Relaxed surfaces of BeTe (F-43m)

Miller indices refer to the conventional cell with roughly a = 5.7 Å. A slab's termination, or an adsorbate's site, needn't be the most stable one. Unless it was free, the lattice is the bulk crystal's, which may come from another functional.

A (110) slab (11 Be and 11 Te atoms), relaxed in r2SCAN with the first 6 atoms held:
22
Lattice="4.0071 0 0 0 5.6669 0 0 0 34.2956" pbc="T T F"
Be 0 0 15.144
Te 2.004 1.417 15.144
Be 2.004 2.833 17.148
Te 0 4.25 17.148
Be 0 0 19.151
Te 2.004 1.417 19.151
Te 2.004 1.503 7.009
Be 0 0.388 7.632
Be 2.004 2.818 9.088
Te 0 4.234 9.159
Te 2.004 1.422 11.135
Be 0 0.001 11.165
Be 2.004 2.833 13.141
Te 0 4.247 13.151
Te 0 4.247 21.144
Be 2.004 2.833 21.154
Be 0 0.001 23.131
Te 2.004 1.422 23.16
Te 0 4.234 25.137
Be 2.004 2.818 25.208
Be 0 0.388 26.664
Te 2.004 1.503 27.286
